Relaxed structures from a DFT study of an O vacancy holding one H in amorphous In-Sn-Zn oxide (In:Sn:Zn = 3:1:2)

They can include metastable forms and reference structures, such as a clean host or a free molecule. Learned potentials proposed many of the starting structures, and made any amorphous part.

A periodic cell (HIn30O84Sn10Zn20, charge +1), relaxed in r2SCAN:
145
Lattice="12.2777 0 0 0 12.2777 0 0 0 12.2777" pbc="T T T"
O 0.754 1.732 0.003
O 4.192 12.104 0.032
Zn 2.486 6.016 0.078
In 11.857 10.221 0.063
O 4.441 6.446 0.185
O 10.632 2.613 0.261
O 8.826 4.567 0.4
Zn 5.703 7.894 0.426
O 7.853 1.475 0.522
O 2.383 4.178 0.461
Zn 5.37 4.792 0.464
O 4.389 9.401 0.604
O 1.708 10.577 0.796
O 11.119 12.104 0.768
O 4.765 3.067 1.056
O 1.671 7.441 1.149
O 9.704 7.024 1.328
Zn 7.538 11.981 1.291
O 11.894 4.991 1.448
Sn 11.855 7.078 1.426
O 6.961 8.712 1.546
O 2.521 1.151 1.674
In 9.034 8.965 1.652
In 9.101 2.562 1.808
O 11.583 9.085 1.861
In 0.257 1.521 2.122
O 6.363 5.076 2.131
In 8.414 5.708 2.233
O 8.805 10.928 2.349
In 2.913 3.438 2.357
Zn 4.198 0.537 2.519
O 6.02 12.008 2.505
Zn 5.909 3.087 2.629
In 5.457 9.862 2.651
Zn 10.57 11.727 2.685
Zn 2.78 7.368 2.825
In 1.83 10.52 2.938
O 10.493 1.464 3.093
O 0.396 11.985 3.093
O 9.592 4.184 3.179
O 3.32 5.43 3.191
O 7.497 2.357 3.307
O 0.983 3.079 3.365
O 11.867 6.749 3.43
O 4.588 7.992 3.359
In 11.622 4.649 3.55
Zn 5.456 6.173 3.466
O 3.734 11.12 3.459
O 4.278 2.36 3.581
O 9.378 8.442 3.775
O 1.617 8.654 3.887
In 11.503 8.72 4.096
Zn 6.752 0.631 4.175
O 7.659 5.93 4.241
O 6.578 9.679 4.492
O 10.8 10.718 4.493
Zn 7.832 3.92 4.605
In 8.614 10.308 4.622
Zn 3.1 5.692 5.077
Zn 0.03 11.836 5.055
O 8.32 12.268 5.066
In 9.817 1.38 5.195
In 8.692 7.277 5.419
O 1.603 10.861 5.403
O 5.988 3.92 5.544
O 12.245 4.572 5.505
O 5.025 6.388 5.504
In 5.369 8.426 5.543
In 3.542 11.748 5.541
O 5.406 0.603 5.617
In 1.114 2.852 5.648
In 4.425 2.565 5.713
O 11.866 1.272 5.851
O 2.615 1.402 6.028
O 8.522 2.775 5.963
Sn 1.853 8.898 6.014
O 12.141 8.546 6.138
O 3.796 9.626 6.071
O 2.888 4.114 6.223
O 2.091 6.846 6.277
O 8.804 9.176 6.425
Zn 12.27 6.32 6.451
O 10.341 6.718 6.528
Sn 6.099 5.36 6.909
O 7.587 6.643 7.188
O 9.714 0.924 7.501
Zn 5.789 0.418 7.62
In 10.536 9.049 7.572
O 5.367 8.329 7.75
O 4.026 11.769 7.687
H 0.787 2.995 7.77
O 9.957 4.065 7.81
O 4.636 2.184 7.891
In 11.703 0.588 7.953
Sn 8.516 2.628 7.969
In 2.523 5.279 7.981
O 2.139 9.197 8.036
O 6.979 4.048 8.271
In 9.499 6.098 8.325
Sn 4.09 9.85 8.329
O 11.389 10.779 8.316
Zn 8.797 11.696 8.322
O 1.334 12.249 8.289
In 2.886 1.197 8.353
O 4.632 5.545 8.357
O 0.546 5.751 8.411
O 7.386 0.83 8.588
In 11.716 3.906 8.887
In 7.066 8.61 8.99
O 10.87 7.672 9.113
O 8.697 9.936 9.063
O 5.825 10.523 9.204
In 0.988 10.443 9.318
In 5.188 3.463 9.422
O 11.658 1.879 9.632
O 3.014 3.954 9.682
O 8.274 6.915 9.938
O 8.509 2.788 10.048
Zn 0.394 7.115 9.993
O 10.112 4.974 10.22
In 4.631 6.571 10.271
O 3.224 10.207 10.252
O 9.512 0.152 10.549
O 2.783 1.428 10.607
O 5.816 1.859 10.622
O 2.54 6.992 10.576
In 8.033 4.791 10.693
O 5.79 8.237 10.691
Sn 7.669 1.117 10.797
O 0.271 4.234 10.821
O 5.945 4.874 10.845
Zn 9.945 7.689 10.872
O 0.609 9.006 10.872
Zn 8.821 10.589 10.914
O 0.478 11.767 10.99
Sn 1.859 3.142 11.15
In 5.213 10.562 11.232
Sn 11.214 1.01 11.383
O 7.151 11.454 11.604
O 11.545 6.694 11.714
In 2.542 8.866 11.86
O 9.865 9.37 11.921
Sn 10.898 4.611 12.03
Sn 2.182 0.107 12.146
Zn 4.839 1.594 12.19

A periodic cell (HIn30O84Sn10Zn20, charge +1), relaxed in HSE06:
145
Lattice="12.2777 0 0 0 12.2777 0 0 0 12.2777" pbc="T T T"
O 0.747 1.742 0.016
Zn 2.503 6.026 0.109
In 11.854 10.224 0.061
O 10.618 2.618 0.249
O 4.458 6.427 0.19
O 8.839 4.593 0.387
Zn 5.692 7.921 0.384
O 7.871 1.478 0.534
O 2.374 4.18 0.482
Zn 5.407 4.784 0.466
O 4.377 9.418 0.562
O 1.707 10.592 0.789
O 11.134 12.103 0.764
O 4.766 3.072 1.067
O 1.659 7.453 1.146
Zn 7.529 11.977 1.289
O 11.896 5.006 1.433
O 9.698 7.028 1.357
Sn 11.844 7.084 1.416
O 6.946 8.752 1.515
O 2.522 1.154 1.664
In 9.016 8.956 1.652
In 9.123 2.536 1.823
O 11.586 9.078 1.845
In 0.276 1.51 2.134
O 6.382 5.088 2.147
In 8.444 5.678 2.249
O 8.805 10.915 2.337
In 2.916 3.446 2.364
Zn 4.185 0.545 2.542
O 6.009 12.004 2.506
Zn 5.91 3.1 2.644
In 5.469 9.865 2.655
Zn 10.568 11.72 2.677
Zn 2.756 7.386 2.83
In 1.84 10.528 2.922
O 10.507 1.446 3.103
O 9.641 4.157 3.14
O 0.421 11.986 3.095
O 3.316 5.442 3.205
O 7.502 2.363 3.31
O 4.577 8.013 3.343
O 0.991 3.073 3.355
Zn 5.404 6.179 3.43
O 11.875 6.751 3.412
In 11.646 4.653 3.529
O 3.729 11.123 3.467
O 4.268 2.374 3.587
O 9.383 8.439 3.779
O 1.608 8.685 3.882
In 11.507 8.719 4.077
Zn 6.757 0.626 4.181
O 7.743 5.891 4.256
O 6.591 9.663 4.484
O 10.808 10.709 4.468
Zn 7.83 3.905 4.628
In 8.628 10.29 4.62
Zn 0.035 11.825 5.048
O 8.335 12.248 5.048
Zn 3.118 5.698 5.104
In 9.818 1.362 5.205
In 8.728 7.26 5.424
O 1.61 10.864 5.427
O 12.255 4.553 5.48
O 5.054 6.401 5.488
In 5.367 8.437 5.534
In 3.535 11.74 5.548
O 5.388 0.613 5.616
O 5.966 3.919 5.552
In 4.411 2.564 5.719
In 1.102 2.837 5.652
O 11.855 1.256 5.868
O 2.608 1.403 6.025
O 8.539 2.757 5.974
Sn 1.848 8.905 6.011
O 12.142 8.56 6.113
O 3.789 9.618 6.06
O 2.878 4.109 6.231
O 2.081 6.861 6.269
O 8.848 9.161 6.415
Zn 0.014 6.295 6.451
O 10.364 6.705 6.542
Sn 6.1 5.36 6.901
O 7.603 6.609 7.169
O 9.702 0.915 7.515
Zn 5.771 0.447 7.619
In 10.567 9.036 7.557
O 5.397 8.376 7.717
O 4.024 11.759 7.685
H 0.81 2.989 7.8
O 9.949 4.058 7.834
O 4.592 2.19 7.907
In 11.682 0.57 7.97
Sn 8.513 2.624 7.974
In 2.529 5.235 7.995
O 2.143 9.211 8.025
O 6.957 4.021 8.239
In 2.87 1.173 8.348
O 4.631 5.559 8.337
In 9.506 6.095 8.322
Sn 4.086 9.845 8.326
O 11.397 10.76 8.318
Zn 8.759 11.695 8.326
O 1.313 12.253 8.301
O 0.568 5.717 8.417
O 7.374 0.845 8.589
In 11.705 3.892 8.904
In 7.046 8.61 9.011
O 10.88 7.669 9.1
O 8.657 9.941 9.076
O 5.793 10.509 9.234
In 0.994 10.446 9.32
In 5.21 3.453 9.42
O 11.628 1.867 9.633
O 3.06 4.017 9.753
O 8.287 6.907 9.921
O 8.481 2.801 10.041
Zn 0.397 7.108 10.001
O 10.124 4.968 10.225
O 3.206 10.205 10.233
In 4.606 6.521 10.284
O 9.504 0.171 10.579
O 2.744 1.454 10.597
O 5.826 1.865 10.631
O 2.542 7.006 10.603
In 8.051 4.804 10.698
O 5.768 8.178 10.652
Sn 7.675 1.134 10.816
O 0.266 4.21 10.827
O 5.968 4.863 10.836
Zn 9.953 7.705 10.855
O 0.604 9.024 10.872
Zn 8.807 10.603 10.922
O 0.479 11.777 10.995
Sn 1.868 3.163 11.168
In 5.181 10.602 11.228
Sn 11.216 1.017 11.393
O 7.129 11.482 11.598
O 11.532 6.695 11.717
In 2.532 8.877 11.845
O 9.857 9.377 11.924
Sn 10.895 4.61 12.032
Sn 2.158 0.124 12.143
Zn 4.825 1.611 12.183
O 4.155 12.129 12.271

A periodic cell (In30O85Sn10Zn20), relaxed in r2SCAN:
145
Lattice="12.2777 0 0 0 12.2777 0 0 0 12.2777" pbc="T T T"
O 0.754 1.744 0.008
O 4.177 12.141 0.027
In 11.853 10.226 0.053
Zn 2.486 6.033 0.184
O 4.435 6.416 0.195
O 10.646 2.61 0.261
Zn 5.714 7.893 0.292
O 8.856 4.559 0.43
O 7.86 1.486 0.514
Zn 5.43 4.808 0.459
O 2.293 4.207 0.591
O 4.416 9.412 0.552
O 11.096 12.089 0.743
O 1.714 10.603 0.786
O 4.764 3.104 1.044
O 1.652 7.482 1.189
O 9.706 7.027 1.321
Zn 7.555 11.989 1.276
Sn 11.847 7.084 1.446
O 11.883 4.996 1.485
O 6.955 8.685 1.478
In 9.03 8.966 1.632
O 2.531 1.173 1.668
In 9.113 2.579 1.802
O 11.552 9.094 1.851
In 0.28 1.573 2.125
O 6.391 5.094 2.146
In 8.445 5.716 2.263
O 8.806 10.927 2.329
In 2.934 3.469 2.426
Zn 4.206 0.547 2.5
O 6.03 12.02 2.477
Zn 5.936 3.108 2.613
In 5.469 9.861 2.593
Zn 10.576 11.747 2.659
Zn 2.746 7.415 2.861
In 1.842 10.576 2.929
O 10.507 1.478 3.079
O 0.399 12.028 3.072
O 9.615 4.18 3.199
O 3.353 5.48 3.189
O 7.515 2.362 3.296
O 4.57 8.031 3.342
O 0.996 3.104 3.389
Zn 5.398 6.189 3.414
O 3.761 11.13 3.436
O 11.853 6.761 3.453
O 4.328 2.358 3.558
In 11.639 4.656 3.598
O 9.383 8.449 3.766
O 1.572 8.716 3.852
In 11.506 8.756 4.09
Zn 6.754 0.635 4.158
O 7.725 5.927 4.269
O 6.59 9.698 4.435
O 10.798 10.768 4.459
Zn 7.87 3.921 4.609
In 8.624 10.315 4.598
Zn 0.042 11.871 5.038
O 8.326 12.275 5.035
Zn 3.133 5.786 5.099
In 9.835 1.369 5.183
In 8.735 7.281 5.439
O 1.619 10.899 5.358
O 6.027 3.924 5.518
O 5.075 6.417 5.464
In 5.373 8.465 5.503
In 3.571 11.758 5.535
O 5.435 0.618 5.628
O 12.232 4.54 5.561
In 4.459 2.57 5.689
In 1.145 2.848 5.704
O 11.867 1.283 5.88
O 2.652 1.385 5.926
O 8.572 2.781 5.963
Sn 1.832 8.942 5.993
O 3.788 9.65 6.045
O 2.969 4.131 6.068
O 1.998 6.918 6.133
O 12.11 8.677 6.133
O 8.828 9.189 6.405
Zn 0.065 6.31 6.478
O 10.398 6.73 6.548
Sn 6.112 5.362 6.885
O 7.616 6.634 7.217
O 9.686 0.865 7.481
In 10.537 9.031 7.594
Zn 5.721 0.474 7.667
O 5.386 8.375 7.672
O 4.002 11.8 7.704
O 10.025 4.028 7.825
O 4.555 2.238 7.9
In 11.671 0.531 7.97
Sn 8.555 2.61 7.967
O 1.309 2.985 7.976
In 2.5 4.848 8.021
O 2.148 9.189 8.024
O 7.013 4.025 8.23
O 1.306 12.161 8.205
In 2.719 1.292 8.272
O 4.609 5.464 8.28
In 9.559 6.064 8.336
Sn 4.086 9.864 8.314
Zn 8.726 11.644 8.276
O 0.629 5.724 8.414
O 11.33 10.748 8.415
O 7.369 0.823 8.579
In 11.793 3.864 8.899
In 7.033 8.514 8.989
O 8.641 9.89 9.045
O 10.923 7.64 9.12
O 5.812 10.48 9.236
In 0.989 10.425 9.319
In 5.287 3.422 9.429
O 11.559 1.855 9.606
O 8.496 2.782 10.044
O 3.249 4.192 10.021
O 8.329 6.895 9.951
Zn 0.465 7.081 9.995
O 10.152 4.942 10.236
O 3.197 10.232 10.248
In 4.477 6.387 10.259
O 9.506 0.13 10.556
O 2.764 1.482 10.581
O 5.816 1.786 10.614
O 5.688 8.06 10.577
In 8.083 4.797 10.72
O 2.467 7.018 10.676
Sn 7.686 1.097 10.793
O 0.318 4.209 10.837
O 6.013 4.841 10.853
Zn 9.995 7.68 10.871
O 0.592 9.023 10.883
Zn 8.81 10.563 10.879
O 0.487 11.792 10.975
Sn 1.936 3.189 11.231
In 5.18 10.626 11.217
Sn 11.215 1.007 11.376
O 7.151 11.444 11.604
O 11.573 6.679 11.73
In 2.535 8.882 11.857
O 9.861 9.363 11.902
Sn 10.942 4.605 12.043
Sn 2.171 0.138 12.126
Zn 4.854 1.623 12.205

A periodic cell (In30O85Sn10Zn20), relaxed in HSE06:
145
Lattice="12.2777 0 0 0 12.2777 0 0 0 12.2777" pbc="T T T"
O 0.738 1.745 0.036
O 4.145 12.154 0.014
In 11.845 10.22 0.05
O 10.627 2.615 0.242
Zn 2.504 6.041 0.198
O 4.452 6.401 0.192
Zn 5.704 7.914 0.267
O 8.864 4.582 0.413
O 7.887 1.485 0.526
Zn 5.452 4.796 0.459
O 4.404 9.421 0.519
O 2.303 4.206 0.597
O 11.09 12.073 0.73
O 1.71 10.606 0.785
O 4.765 3.099 1.048
O 1.641 7.483 1.181
Zn 7.543 11.985 1.276
O 9.698 7.026 1.351
Sn 11.837 7.085 1.432
O 11.886 5.007 1.464
O 6.94 8.72 1.46
In 9.013 8.955 1.633
O 2.528 1.168 1.668
In 9.136 2.557 1.814
O 11.547 9.081 1.83
In 0.3 1.565 2.15
O 6.4 5.108 2.159
In 8.466 5.684 2.275
O 8.799 10.91 2.32
In 2.938 3.485 2.431
Zn 4.203 0.555 2.513
O 6.025 12.012 2.486
Zn 5.938 3.113 2.614
In 5.48 9.861 2.605
Zn 10.566 11.74 2.646
Zn 2.712 7.431 2.872
In 1.856 10.593 2.916
O 10.52 1.462 3.086
O 0.413 12.024 3.067
O 9.661 4.156 3.158
O 3.335 5.491 3.208
O 7.52 2.37 3.296
O 4.553 8.05 3.337
O 1.007 3.105 3.379
Zn 5.348 6.2 3.381
O 11.865 6.762 3.43
O 3.759 11.138 3.446
O 4.319 2.379 3.561
In 11.661 4.662 3.573
O 9.387 8.446 3.771
O 1.555 8.758 3.84
In 11.508 8.755 4.067
Zn 6.764 0.633 4.167
O 7.808 5.888 4.283
O 6.6 9.676 4.438
O 10.798 10.759 4.43
Zn 7.867 3.904 4.631
In 8.633 10.297 4.6
Zn 0.038 11.854 5.027
O 8.344 12.257 5.023
Zn 3.15 5.79 5.138
In 9.84 1.352 5.194
In 8.769 7.265 5.444
O 1.629 10.916 5.377
O 6.011 3.924 5.535
O 12.237 4.519 5.531
O 5.097 6.427 5.461
In 5.363 8.472 5.502
In 3.569 11.76 5.542
O 5.42 0.634 5.624
In 4.446 2.578 5.691
In 1.134 2.837 5.716
O 11.861 1.262 5.892
O 2.651 1.394 5.93
O 8.591 2.763 5.974
Sn 1.821 8.966 5.984
O 3.781 9.65 6.037
O 2.957 4.131 6.095
O 1.973 6.956 6.084
O 12.104 8.719 6.104
O 8.865 9.173 6.401
Zn 0.087 6.277 6.473
O 10.424 6.721 6.556
Sn 6.114 5.363 6.886
O 7.628 6.608 7.195
O 9.688 0.868 7.501
In 10.569 9.028 7.577
Zn 5.713 0.502 7.659
O 5.402 8.414 7.659
O 4.006 11.796 7.701
O 10.024 4.023 7.847
O 4.53 2.246 7.914
In 11.665 0.522 7.989
Sn 8.557 2.608 7.972
O 1.295 2.964 7.981
O 2.149 9.212 8.008
In 2.509 4.789 8.058
O 7.006 4.008 8.207
O 1.299 12.177 8.243
In 2.714 1.288 8.27
O 4.613 5.456 8.282
In 9.572 6.063 8.329
Sn 4.08 9.867 8.312
Zn 8.707 11.656 8.294
O 0.653 5.689 8.414
O 11.348 10.739 8.412
O 7.363 0.842 8.577
In 11.787 3.849 8.916
In 7.021 8.526 9
O 10.935 7.641 9.103
O 8.609 9.902 9.057
In 0.999 10.431 9.326
O 5.78 10.463 9.266
In 5.312 3.421 9.421
O 11.553 1.844 9.62
O 8.342 6.885 9.923
O 8.475 2.793 10.037
O 3.251 4.175 10.035
Zn 0.469 7.071 9.995
O 10.161 4.938 10.237
O 3.184 10.221 10.233
In 4.478 6.364 10.267
O 9.496 0.148 10.574
O 2.75 1.497 10.618
O 5.83 1.801 10.617
O 5.701 8.007 10.554
In 8.096 4.809 10.716
O 2.479 7.02 10.682
Sn 7.691 1.117 10.814
O 0.312 4.193 10.845
O 6.03 4.83 10.845
Zn 10 7.695 10.848
O 0.593 9.034 10.884
Zn 8.795 10.579 10.891
O 0.488 11.799 10.989
In 5.152 10.663 11.221
Sn 1.926 3.192 11.253
Sn 11.213 1.008 11.389
O 7.13 11.475 11.597
O 11.556 6.679 11.729
In 2.528 8.886 11.846
O 9.848 9.363 11.902
Sn 10.931 4.605 12.043
Sn 2.145 0.142 12.143
Zn 4.795 1.647 12.158

A periodic cell (HIn30O84Sn10Zn20, net moment 1 μB), relaxed in r2SCAN:
145
Lattice="12.2777 0 0 0 12.2777 0 0 0 12.2777" pbc="T T T"
O 0.669 1.855 -0.001
O 10.451 2.65 0.077
In 11.848 10.272 0.057
Zn 5.679 7.896 0.168
O 4.113 12.219 0.198
O 8.745 4.762 0.268
Zn 2.468 6.038 0.331
O 4.386 6.433 0.355
O 2.383 4.171 0.55
O 4.387 9.415 0.526
O 7.782 1.418 0.595
Zn 5.295 4.786 0.619
O 1.7 10.645 0.752
O 11.15 12.153 0.789
O 4.78 2.992 1.161
O 11.951 5.045 1.241
O 1.583 7.537 1.195
O 9.702 7.055 1.308
Sn 11.79 7.102 1.329
Zn 7.554 11.921 1.338
O 6.911 8.627 1.452
In 8.99 8.953 1.595
O 2.439 1.169 1.726
In 9.112 2.468 1.793
O 11.513 9.114 1.817
In 0.223 1.485 2.095
In 8.42 5.69 2.187
O 6.352 5.048 2.251
Zn 4.237 0.514 2.371
In 2.973 3.423 2.389
O 8.816 10.886 2.379
O 6.05 11.979 2.539
In 5.454 9.809 2.579
Zn 5.999 3.039 2.679
O 9.777 4.191 2.702
Zn 10.597 11.661 2.674
In 1.893 10.623 2.847
O 10.511 1.376 3.037
Zn 2.569 7.409 2.951
O 0.405 11.982 3.115
O 3.256 5.476 3.19
Zn 5.221 6.237 3.244
O 1.001 3.067 3.264
In 11.684 4.633 3.333
O 11.905 6.734 3.349
O 4.452 8.052 3.368
O 3.776 11.153 3.436
O 7.573 2.36 3.459
O 4.349 2.393 3.654
O 9.416 8.428 3.735
O 1.49 8.852 3.842
In 11.53 8.73 4.041
Zn 6.799 0.572 4.173
O 7.988 5.789 4.251
O 6.613 9.65 4.406
O 10.808 10.744 4.505
In 8.636 10.272 4.603
Zn 7.954 3.893 4.78
Zn 0.057 11.811 5.055
O 8.359 12.251 5.143
In 9.912 1.281 5.197
O 9.795 3.313 5.157
Zn 3.227 5.759 5.153
O 0.198 4.5 5.339
In 1.372 2.711 5.369
O 5.184 6.349 5.384
In 8.871 7.202 5.395
In 5.374 8.426 5.475
O 1.668 10.996 5.508
In 3.678 11.768 5.542
O 5.541 0.61 5.674
O 12.04 1.308 5.845
In 4.65 2.605 5.756
O 6.333 3.861 5.94
O 2.079 7.061 5.902
O 2.816 1.38 6.016
O 2.992 4.05 6.019
Sn 1.872 9.049 5.973
O 3.84 9.683 6.019
O 12.104 8.633 6.167
O 9.004 9.092 6.326
O 10.527 6.212 6.398
Sn 10.893 4.183 6.565
Zn 0.248 6.688 6.627
Sn 6.092 5.538 7.05
O 7.664 6.827 7.152
O 9.803 1.039 7.461
O 9.159 4.196 7.588
O 5.45 8.437 7.617
Zn 5.906 0.426 7.664
In 10.532 9.222 7.663
O 4.144 11.779 7.756
In 11.825 0.658 7.942
O 4.769 2.257 7.932
In 2.498 4.69 8.017
O 2.177 9.238 8.01
H 1.776 2.829 8.139
O 4.366 5.687 8.129
O 0.768 5.766 8.229
Sn 4.119 9.835 8.348
Zn 8.876 11.775 8.267
O 1.418 0.014 8.377
In 2.972 1.272 8.368
In 9.398 6.153 8.401
O 11.422 10.895 8.395
O 6.886 4.785 8.72
O 7.378 0.528 8.808
O 10.86 7.612 8.922
In 9.527 2.723 8.983
O 8.7 9.934 8.96
In 7.005 8.519 9.053
O 5.786 10.303 9.433
In 1.043 10.464 9.354
In 5.774 3.197 9.465
O 11.406 1.946 9.591
O 3.161 4.213 9.995
Zn 0.522 6.498 10.037
O 8.359 7.113 10.049
O 9.854 4.727 10.051
O 7.9 2.823 10.236
In 4.335 6.125 10.271
O 3.161 10.286 10.267
O 5.651 7.72 10.502
O 9.469 0.202 10.591
O 5.596 1.396 10.555
O 2.777 1.596 10.724
O 0.232 4.439 10.736
In 7.793 5.107 10.731
Zn 10.098 7.89 10.742
O 2.392 6.949 10.77
Zn 8.776 10.578 10.8
Sn 7.535 0.949 10.875
O 0.542 9.103 10.894
O 0.462 11.887 10.977
O 5.769 4.625 11.052
Sn 1.76 3.325 11.162
In 5.086 10.774 11.313
Sn 11.197 1.028 11.379
O 11.435 6.714 11.575
O 7.15 11.325 11.711
In 2.485 8.848 11.819
Sn 10.789 4.639 11.868
O 9.856 9.464 11.886
Zn 4.574 1.807 12.033
Sn 2.108 0.21 12.152

A periodic cell (HIn30O84Sn10Zn20, net moment 1 μB), relaxed in HSE06:
145
Lattice="12.2777 0 0 0 12.2777 0 0 0 12.2777" pbc="T T T"
O 0.652 1.857 0.022
O 10.435 2.658 0.071
In 11.84 10.274 0.052
O 8.749 4.808 0.243
Zn 5.663 7.904 0.165
O 4.09 12.222 0.169
Zn 2.508 6.05 0.356
O 4.422 6.402 0.361
O 4.369 9.416 0.511
O 7.826 1.401 0.605
O 2.359 4.178 0.577
Zn 5.348 4.76 0.597
O 1.695 10.654 0.742
O 11.152 12.145 0.788
O 4.768 2.99 1.159
O 11.942 5.064 1.219
O 1.583 7.542 1.194
O 9.71 7.053 1.34
Sn 11.792 7.113 1.312
Zn 7.546 11.903 1.334
O 6.907 8.672 1.43
In 8.985 8.94 1.593
O 2.439 1.16 1.712
In 9.141 2.429 1.823
O 11.521 9.109 1.801
In 0.245 1.47 2.113
O 6.37 5.053 2.25
In 8.451 5.655 2.19
Zn 4.231 0.498 2.354
In 2.984 3.432 2.394
O 8.821 10.866 2.371
O 6.043 11.957 2.541
In 5.464 9.8 2.593
Zn 5.99 3.049 2.677
O 9.816 4.163 2.684
Zn 10.601 11.649 2.673
In 1.903 10.619 2.818
Zn 2.55 7.421 2.969
O 10.537 1.359 3.052
O 0.43 11.974 3.116
O 3.252 5.483 3.204
Zn 5.201 6.237 3.225
O 1.022 3.055 3.259
In 11.72 4.644 3.291
O 11.931 6.74 3.322
O 7.564 2.354 3.444
O 4.452 8.061 3.363
O 3.763 11.157 3.441
O 4.345 2.413 3.66
O 9.43 8.423 3.738
O 1.483 8.885 3.844
In 11.537 8.721 4.032
Zn 6.797 0.57 4.179
O 8.03 5.771 4.24
O 6.624 9.622 4.407
O 10.817 10.728 4.49
In 8.644 10.258 4.593
Zn 7.92 3.882 4.783
Zn 0.068 11.792 5.046
O 8.374 12.235 5.118
In 9.918 1.26 5.221
O 9.737 3.271 5.177
Zn 3.227 5.762 5.176
O 0.165 4.459 5.295
In 1.357 2.704 5.37
O 5.182 6.365 5.398
In 8.874 7.199 5.384
In 5.368 8.432 5.482
In 3.666 11.765 5.545
O 1.67 11.001 5.56
O 5.522 0.615 5.672
In 4.628 2.604 5.76
O 12.036 1.286 5.856
O 6.295 3.869 5.94
O 2.061 7.08 5.879
O 2.807 1.384 6.014
O 2.968 4.046 6.035
Sn 1.869 9.058 5.974
O 3.836 9.681 6.009
O 12.104 8.642 6.16
O 9.008 9.085 6.313
O 10.527 6.206 6.376
Sn 10.865 4.185 6.514
Zn 0.241 6.718 6.677
Sn 6.084 5.538 7.049
O 7.658 6.806 7.119
O 9.809 1.04 7.479
O 9.191 4.202 7.601
O 5.454 8.469 7.619
In 10.521 9.241 7.647
Zn 5.889 0.427 7.665
O 4.132 11.775 7.754
O 4.762 2.259 7.943
In 11.821 0.654 7.955
In 2.507 4.679 8.037
O 2.183 9.254 8.005
O 4.375 5.67 8.14
H 1.776 2.827 8.151
O 0.808 5.781 8.246
Zn 8.861 11.798 8.299
O 1.411 0.04 8.419
In 2.965 1.28 8.351
In 9.386 6.161 8.377
Sn 4.111 9.841 8.351
O 11.444 10.887 8.374
O 6.903 4.777 8.698
O 7.349 0.525 8.829
O 10.823 7.623 8.874
In 9.573 2.754 8.998
O 8.682 9.943 8.965
In 6.988 8.533 9.067
In 5.846 3.173 9.437
In 1.05 10.475 9.352
O 5.758 10.29 9.455
O 11.404 1.93 9.606
O 3.111 4.249 10.027
O 8.35 7.115 10.016
O 9.855 4.748 10.051
Zn 0.565 6.444 10.074
O 7.938 2.813 10.224
In 4.342 6.11 10.28
O 3.154 10.279 10.258
O 5.66 7.692 10.499
O 9.47 0.201 10.609
O 5.629 1.441 10.584
In 7.8 5.124 10.707
Zn 10.106 7.89 10.71
O 2.757 1.623 10.753
O 0.212 4.421 10.753
O 2.418 6.959 10.795
Zn 8.768 10.58 10.813
Sn 7.548 0.957 10.891
O 0.544 9.131 10.893
O 5.789 4.613 11.02
O 0.456 11.901 10.988
Sn 1.744 3.336 11.196
In 5.071 10.777 11.32
Sn 11.191 1.034 11.398
O 11.433 6.72 11.57
O 7.133 11.342 11.702
In 2.473 8.859 11.809
Sn 10.77 4.645 11.87
O 9.853 9.452 11.883
Zn 4.525 1.821 12.01
Sn 2.089 0.217 12.151
